Relaxed structures: Mg4RhNi

In Mg4RhNi, a fraction x of the Mg atoms was replaced by Hg. Every composition used one cell of 6 atoms with 4 of these sites, and the atoms and the lattice relaxed.

Mg4RhNi (I422), relaxed in PBEsol (our DFT code):
{"group": "I422", "cell": {"a": 6.182, "c": 5.494}, "sites": [["Mg", "8j", 0.1817, 0.3183, 0.25], ["Ni", "2a", 0, 0, 0], ["Rh", "2b", 0, 0, 0.5]]}

Mg4RhNi (I422), relaxed in LDA (VASP):
{"group": "I422", "cell": {"a": 6.107, "c": 5.449}, "sites": [["Mg", "8j", 0.1824, 0.3176, 0.25], ["Ni", "2a", 0, 0, 0], ["Rh", "2b", 0, 0, 0.5]]}

Mg4RhNi (I422), relaxed in OFR2 (VASP):
{"group": "I422", "cell": {"a": 6.151, "c": 5.486}, "sites": [["Mg", "8j", 0.1816, 0.3184, 0.25], ["Ni", "2a", 0, 0, 0], ["Rh", "2b", 0, 0, 0.5]]}

Mg4RhNi (I422), relaxed in HISS (our DFT code):
{"group": "I422", "cell": {"a": 6.104, "c": 5.677}, "sites": [["Mg", "8j", 0.1866, 0.3134, 0.25], ["Ni", "2a", 0, 0, 0], ["Rh", "2b", 0, 0, 0.5]]}

Mg3HgRhNi (C2), relaxed in r2SCAN (our DFT code):
{"group": "C2", "cell": {"a": 5.587, "b": 8.552, "c": 5.168, "beta": 119.44}, "sites": [["Hg", "2b", 0, 0.0507, 0.5], ["Mg", "2b", 0, 0.4337, 0.5], ["Mg", "4c", 0.1959, 0.7535, 0.8761], ["Ni", "2a", 0, 0.0032, 0], ["Rh", "2a", 0, 0.5054, 0]]}

Mg3HgRhNi (C2), relaxed in HISS (our DFT code):
{"group": "C2", "cell": {"a": 5.661, "b": 8.423, "c": 5.183, "beta": 119.9}, "sites": [["Hg", "2b", 0, 0.0496, 0.5], ["Mg", "2b", 0, 0.4359, 0.5], ["Mg", "4c", 0.1975, 0.7531, 0.8787], ["Ni", "2a", 0, 0.0028, 0], ["Rh", "2a", 0, 0.5055, 0]]}

Mg2Hg2RhNi (C2), relaxed in LDA (VASP):
{"group": "C2", "cell": {"a": 8.022, "b": 6.547, "c": 5.631, "beta": 130.89}, "sites": [["Hg", "4c", 0.2485, 0.2515, 0.9985], ["Mg", "4c", 0.2478, 0.7483, 0.498], ["Ni", "2a", 0, 0.0002, 0], ["Rh", "2b", 0, 0.0003, 0.5]]}

Mg2Hg2RhNi (C2), relaxed in r2SCAN (our DFT code):
{"group": "C2", "cell": {"a": 8.123, "b": 6.63, "c": 5.708, "beta": 130.81}, "sites": [["Hg", "4c", 0.2497, 0.2502, 0.9998], ["Mg", "4c", 0.2496, 0.7497, 0.4996], ["Ni", "2a", 0, 0.0001, 0], ["Rh", "2b", 0, 0.0001, 0.5]]}

Mg2Hg2RhNi (C2), relaxed in OFR2 (VASP):
{"group": "C2", "cell": {"a": 8.109, "b": 6.592, "c": 5.678, "beta": 130.82}, "sites": [["Hg", "4c", 0.2497, 0.2503, 0.9997], ["Mg", "4c", 0.2496, 0.7497, 0.4995], ["Ni", "2a", 0, 0.0001, 0], ["Rh", "2b", 0, 0, 0.5]]}

Mg2Hg2RhNi (C2), relaxed in HSE06 (our DFT code):
{"group": "C2", "cell": {"a": 8.146, "b": 6.584, "c": 5.757, "beta": 130.83}, "sites": [["Hg", "4c", 0.2495, 0.2505, 0.9995], ["Mg", "4c", 0.2493, 0.7494, 0.4993], ["Ni", "2a", 0, 0.0001, 0], ["Rh", "2b", 0, 0.0001, 0.5]]}

Mg2Hg2RhNi (C2), relaxed in HISS (our DFT code):
{"group": "C2", "cell": {"a": 8.112, "b": 6.557, "c": 5.766, "beta": 130.89}, "sites": [["Hg", "4c", 0.2495, 0.2504, 0.9996], ["Mg", "4c", 0.2494, 0.7495, 0.4995], ["Ni", "2a", 0, 0.0001, 0], ["Rh", "2b", 0, 0.0001, 0.5]]}

MgHg3RhNi (C2/m), relaxed in HISS (our DFT code):
{"group": "C2/m", "cell": {"a": 5.86, "b": 9.116, "c": 5.236, "beta": 121.53}, "sites": [["Hg", "2c", 0, 0, 0.5], ["Hg", "4e", 0.25, 0.25, 0], ["Mg", "2d", 0, 0.5, 0.5], ["Ni", "2a", 0, 0, 0], ["Rh", "2b", 0, 0.5, 0]]}

Hg4RhNi (I4/mmm), relaxed in LDA (VASP):
{"group": "I4/mmm", "cell": {"a": 6.379, "c": 5.79}, "sites": [["Hg", "8f", 0.25, 0.25, 0.25], ["Ni", "2a", 0, 0, 0], ["Rh", "2b", 0, 0, 0.5]]}

Hg4RhNi (I4/mmm), relaxed in r2SCAN (our DFT code):
{"group": "I4/mmm", "cell": {"a": 6.479, "c": 5.867}, "sites": [["Hg", "8f", 0.25, 0.25, 0.25], ["Ni", "2a", 0, 0, 0], ["Rh", "2b", 0, 0, 0.5]]}

Hg4RhNi (I4/mmm), relaxed in HSE06 (our DFT code):
{"group": "I4/mmm", "cell": {"a": 6.479, "c": 5.895}, "sites": [["Hg", "8f", 0.25, 0.25, 0.25], ["Ni", "2a", 0, 0, 0], ["Rh", "2b", 0, 0, 0.5]]}

Hg4RhNi (I4/mmm), relaxed in HISS (our DFT code):
{"group": "I4/mmm", "cell": {"a": 6.44, "c": 5.9}, "sites": [["Hg", "8f", 0.25, 0.25, 0.25], ["Ni", "2a", 0, 0, 0], ["Rh", "2b", 0, 0, 0.5]]}
